Relaxed surfaces of Li7Ti7Nb5O30 (P3)

Miller indices refer to the conventional cell with roughly a = 5.2 Å, c = 23.8 Å. A slab's termination, or an adsorbate's site, needn't be the most stable one. Unless it was free, the lattice is the bulk crystal's, which may come from another functional.

A (10-11) slab (21 Li, 15 Nb, 90 O and 21 Ti atoms), relaxed in r2SCAN+rVV10 with the first 53 atoms held:
147
Lattice="5.0859 0 0 2.543 23.7668 0 0 0 27.7678" pbc="T T F"
O 4.115 6.215 11.718
O 5.722 22.691 11.721
Nb 2.543 7.603 11.756
O 5.966 8.518 11.765
O 1.897 1.157 11.932
Ti 5.086 16.561 11.951
O 6.713 15.656 12.054
Li 5.086 1.939 12.182
O 3.584 3.609 12.159
O 3.4 17.819 12.16
O 4.484 10.859 12.344
O 6.685 20.174 12.383
Nb 5.086 4.769 12.715
O 1.566 6.024 12.732
Ti 5.086 20.977 12.784
O 5.995 13.112 12.985
Ti 2.543 13.95 12.953
O 4.039 15.47 13.042
Li 5.086 7.554 13.241
O 3.588 22.415 13.188
Ti 2.543 0.123 13.333
O 3.235 8.206 13.417
Ti 2.543 16.815 13.493
O 5.905 17.541 13.636
O 4.225 0.825 13.694
O 0.464 3.276 13.926
O 1.595 10.54 14.033
Nb 5.086 11.623 14.008
O 3.521 12.902 14.1
O 4.499 19.849 14.105
O 5.947 22.211 14.27
O 4.491 5.712 14.383
Li 2.543 6.157 14.471
Li 5.086 14.538 14.558
O 1.962 15.176 14.601
Ti 2.543 22.892 14.639
O 1.507 0.617 14.795
O 0.971 7.924 14.915
Nb 2.543 9.235 15.052
O 4.093 10.347 15.058
O 3.41 17.266 15.094
Ti 5.086 1.987 15.179
Nb 5.086 18.484 15.302
Li 5.086 4.298 15.615
Li 2.543 12.211 15.613
O 5.741 12.61 15.647
O 3.581 2.942 15.698
O 6.617 19.546 15.712
Li 5.086 21.299 15.833
O 1.572 5.398 16.046
O 3.179 21.875 16.05
Nb 5.086 6.787 16.084
O 3.423 7.701 16.093
O 4.678 8.998 6.388
Li 3.271 10.151 6.848
O 2.11 4.631 7.244
O 3.14 21.679 7.241
O 2.117 7.379 7.326
Nb 5.465 7.971 7.607
O 4.356 16.406 7.678
O 4.46 2.136 7.817
O 2.203 11.387 7.809
O 6.344 18.364 7.767
Li 2.703 2.894 7.858
Ti 2.721 17.26 8.005
O 4.538 6.425 8.308
Nb 2.725 5.743 8.446
O 3.465 13.867 8.58
Ti 2.404 21.88 8.678
Ti 4.911 14.785 8.845
O 6.238 23.341 8.834
O 6.726 16.138 8.857
Ti 5.02 1.14 9.017
O 5.628 9.016 9.097
Ti 5.32 17.613 9.067
O 3.54 18.287 9.283
O 1.757 1.631 9.371
Nb 2.491 12.204 9.35
O 6.055 13.597 9.549
O 3.072 4.139 9.609
O 4.188 11.399 9.715
O 6.975 20.359 9.653
O 3.519 22.921 9.858
O 1.864 6.498 10.054
Ti 2.567 0.014 10.285
Li 5.127 7.03 10.304
O 4.488 15.922 10.26
Li 2.451 15.001 10.353
O 4.056 1.463 10.568
O 3.537 8.709 10.635
O 1.568 11.093 10.628
Nb 5.071 10.038 10.731
O 5.994 18.018 10.737
Ti 2.558 2.85 10.807
Nb 2.554 19.315 11.038
Li 2.526 5.122 11.305
Li 5.002 12.879 11.257
O 3.138 13.472 11.325
O 4.083 20.386 11.342
O 1.039 3.77 11.356
Li 2.575 22.318 11.58
O 4.454 0.338 16.268
Li 2.597 1.308 16.317
O 4.115 14.772 16.318
Ti 2.516 15.742 16.25
O 1.093 2.77 16.514
O 5.913 17.002 16.499
O 1.976 9.909 16.73
O 4.116 19.37 16.719
Ti 2.554 20.265 17.049
Nb 2.508 4.031 17.122
O 4.117 5.3 17.151
Ti 4.996 13.053 17.289
O 3.477 12.049 17.356
O 6.586 14.641 17.386
O 6.093 21.682 17.419
Li 2.593 7.034 17.715
O 5.801 7.45 17.78
Ti 7.544 23.087 17.751
O 3.379 16.733 17.915
Ti 5.045 15.759 17.959
O 3.297 2.549 18.235
O 1.478 0.148 18.353
O 6.823 19.293 18.41
Nb 2.404 10.708 18.533
O 6.157 12.143 18.518
Li 2.59 13.589 18.573
O 3.29 21.454 18.584
O 1.842 4.732 18.722
O 3.283 8.744 18.737
O 4.412 14.235 18.745
Li 5.226 5.481 18.833
Ti 5.082 22.011 18.948
Nb 2.237 17.675 19.155
O 6.453 23.542 19.205
Ti 2.695 1.267 19.303
Nb 4.997 8.326 19.28
O 5.823 16.578 19.435
O 6.052 9.828 19.731
O 3.447 11.232 19.879
Li 5.205 11.575 20.081
Li 2.279 20.352 20.135
O 5.604 21.109 20.249
Li 2.158 3.812 20.307
O 4.91 6.895 20.312
O 2.94 18.277 20.627
O 2.144 2.033 20.709

A (10-11) slab (35 Li, 25 Nb, 150 O and 35 Ti atoms), relaxed in r2SCAN+rVV10 with the first 98 atoms held:
245
Lattice="5.0859 0 0 2.543 23.7668 0 0 0 36.4243" pbc="T T F"
O 0.464 3.276 13.926
O 1.595 10.54 14.033
Nb 5.086 11.623 14.008
O 3.521 12.902 14.1
O 4.499 19.849 14.105
O 5.947 22.211 14.27
O 4.491 5.712 14.383
Li 2.543 6.157 14.471
Li 5.086 14.538 14.558
O 1.962 15.176 14.601
Ti 2.543 22.892 14.639
O 1.507 0.617 14.795
O 0.971 7.924 14.915
Nb 2.543 9.235 15.052
O 4.093 10.347 15.058
O 3.41 17.266 15.094
Ti 5.086 1.987 15.179
Nb 5.086 18.484 15.302
Li 5.086 4.298 15.615
Li 2.543 12.211 15.613
O 5.741 12.61 15.647
O 3.581 2.942 15.698
O 6.617 19.546 15.712
Li 5.086 21.299 15.833
O 1.572 5.398 16.046
O 3.179 21.875 16.05
Nb 5.086 6.787 16.084
O 3.423 7.701 16.093
O 4.44 0.341 16.26
Ti 2.543 15.744 16.279
O 4.17 14.84 16.382
Li 2.543 1.123 16.51
O 1.041 2.793 16.487
O 5.943 17.003 16.488
O 1.941 10.043 16.672
O 4.142 19.358 16.711
Nb 2.543 3.952 17.044
O 4.109 5.207 17.06
Ti 2.543 20.16 17.112
O 3.452 12.296 17.313
Ti 5.086 13.134 17.281
O 6.582 14.653 17.37
O 6.131 21.599 17.516
Li 2.543 6.738 17.569
O 5.778 7.39 17.745
Ti 2.543 23.074 17.662
Ti 5.086 15.998 17.821
O 1.682 0.008 18.023
O 3.362 16.724 17.964
O 3.007 2.46 18.254
Nb 2.543 10.807 18.336
O 4.138 9.724 18.361
O 6.064 12.085 18.428
O 7.042 19.033 18.434
O 3.404 21.395 18.598
O 1.948 4.896 18.712
Li 5.086 5.341 18.799
Li 2.543 13.722 18.886
O 4.505 14.359 18.93
Ti 5.086 22.076 18.967
O 6.593 23.568 19.123
O 3.514 7.107 19.243
Nb 5.086 8.419 19.38
O 1.55 9.531 19.386
O 5.953 16.449 19.423
Ti 2.543 1.171 19.507
Nb 2.543 17.668 19.63
Li 2.543 3.482 19.943
Li 5.086 11.394 19.941
O 1.038 2.126 20.027
O 3.198 11.793 19.976
O 4.074 18.73 20.04
Li 2.543 20.483 20.161
O 4.115 4.582 20.375
Nb 2.543 5.971 20.412
O 0.88 6.885 20.421
O 5.722 21.059 20.378
Ti 5.086 14.928 20.608
O 4.44 23.291 20.588
O 1.627 14.023 20.711
Li 5.086 0.307 20.838
O 3.584 1.977 20.816
O 3.4 16.186 20.817
O 4.484 9.226 21
O 6.685 18.541 21.04
Nb 5.086 3.136 21.372
O 1.566 4.391 21.388
Ti 5.086 19.344 21.44
O 5.995 11.479 21.641
Ti 2.543 12.318 21.609
O 4.039 13.837 21.699
O 3.588 20.782 21.844
Li 5.086 5.922 21.897
Ti 5.086 22.257 21.99
O 3.235 6.574 22.073
Ti 2.543 15.182 22.15
O 5.905 15.908 22.292
O 6.768 22.959 22.351
O 4.699 8.972 6.387
Li 3.288 10.13 6.807
O 2.144 4.615 7.243
O 2.129 7.36 7.33
O 3.122 21.547 7.277
Nb 5.484 7.959 7.619
O 2.227 11.392 7.743
O 4.356 16.451 7.708
O 4.471 2.135 7.835
O 6.339 18.419 7.834
Li 2.705 2.868 7.875
Ti 2.727 17.321 8.039
O 4.55 6.417 8.325
Nb 2.743 5.721 8.455
O 3.491 13.885 8.553
Ti 2.396 21.847 8.702
Ti 4.931 14.834 8.849
O 6.249 23.341 8.828
O 6.735 16.168 8.867
Ti 5.027 1.141 9.04
O 5.651 9.022 9.1
Ti 5.323 17.644 9.126
Nb 2.52 12.233 9.269
O 3.545 18.313 9.334
O 1.766 1.634 9.375
O 6.079 13.613 9.507
O 3.067 4.145 9.634
O 4.18 11.385 9.691
O 6.978 20.387 9.761
O 3.526 22.92 9.842
O 1.863 6.513 10.05
Ti 2.573 0.01 10.266
Li 5.13 7.008 10.315
Li 2.476 15.04 10.321
O 4.51 15.92 10.284
O 4.052 1.468 10.586
O 3.528 8.754 10.6
O 1.562 11.149 10.589
Nb 5.114 10.061 10.723
Ti 2.555 2.852 10.839
O 6.013 18.02 10.791
Nb 2.552 19.318 11.141
Li 5.055 12.858 11.179
Li 2.493 5.131 11.334
O 3.176 13.44 11.256
O 1.02 3.75 11.359
O 4.114 20.377 11.376
Li 2.582 22.32 11.572
O 4.075 6.216 11.71
Nb 2.556 7.644 11.694
O 5.738 22.703 11.703
O 5.952 8.517 11.761
O 1.86 1.132 11.924
Ti 5.113 16.554 12.03
O 6.708 15.624 12.056
Li 5.092 2.004 12.211
O 3.557 3.625 12.202
O 3.423 17.783 12.178
O 4.49 10.87 12.339
O 6.723 20.19 12.487
Nb 5.077 4.788 12.723
O 1.525 6.019 12.732
Ti 5.072 21.022 12.811
O 5.976 13.08 12.934
Ti 2.555 13.855 12.851
O 4.055 15.454 13.049
Li 5.081 7.585 13.248
O 3.604 22.405 13.188
Ti 2.546 0.154 13.315
O 3.203 8.203 13.405
Ti 2.553 16.732 13.522
O 5.905 17.522 13.618
O 4.233 0.816 13.689
O 0.47 1.717 22.605
O 1.599 8.939 22.7
Nb 5.086 10.015 22.661
O 3.508 11.262 22.767
O 4.552 18.225 22.779
O 5.968 20.603 22.914
O 4.436 4.111 23.069
Li 2.506 4.594 23.129
Li 5.072 12.913 23.228
O 1.932 13.535 23.235
Ti 2.546 21.315 23.273
O 4.06 22.781 23.428
O 0.951 6.321 23.561
Nb 2.547 7.663 23.741
O 4.104 8.725 23.74
O 3.405 15.613 23.753
Ti 5.056 0.401 23.88
Nb 5.128 16.789 24.02
Li 2.538 10.539 24.327
O 5.733 10.948 24.326
O 6.645 17.929 24.31
O 3.612 1.353 24.351
Li 5.061 2.664 24.369
Li 5.1 19.646 24.387
Nb 5.049 5.148 24.615
O 1.515 3.833 24.714
O 3.406 6.078 24.728
O 3.238 20.319 24.7
Ti 2.544 14.085 24.886
O 7.003 22.532 24.933
O 4.113 13.113 24.974
Li 5.12 23.466 24.957
O 1.102 1.176 25.17
O 5.934 15.368 25.175
O 1.947 8.333 25.381
O 4.136 17.728 25.377
Ti 2.575 18.674 25.624
Nb 2.49 2.451 25.831
O 4.049 3.678 25.823
Ti 5.006 11.411 25.974
O 1.495 13.003 26.038
O 6.123 20.07 26.021
O 3.484 10.411 26.054
Li 2.534 5.468 26.307
O 0.649 5.824 26.4
Ti 2.495 21.473 26.379
O 3.392 15.085 26.551
Ti 5.058 14.118 26.651
O 3.301 0.969 26.887
O 6.849 17.686 26.999
O 4.056 22.317 26.968
Nb 2.405 9.073 27.236
O 6.156 10.522 27.203
Li 2.586 11.965 27.248
O 3.316 19.845 27.216
O 1.759 3.096 27.405
O 3.251 7.147 27.368
O 4.411 12.606 27.423
Li 5.17 3.901 27.454
Ti 5.114 20.387 27.554
Nb 2.257 16.082 27.759
O 6.479 21.924 27.835
Nb 4.974 6.692 27.893
Ti 5.268 23.412 27.936
O 5.849 14.969 28.08
O 0.941 8.197 28.375
O 3.42 9.621 28.589
Li 2.332 18.763 28.721
Li 5.191 9.938 28.761
O 5.641 19.477 28.848
O 4.864 5.279 28.944
Li 2.034 2.159 28.995
O 2.98 16.687 29.218
O 2.143 0.376 29.348
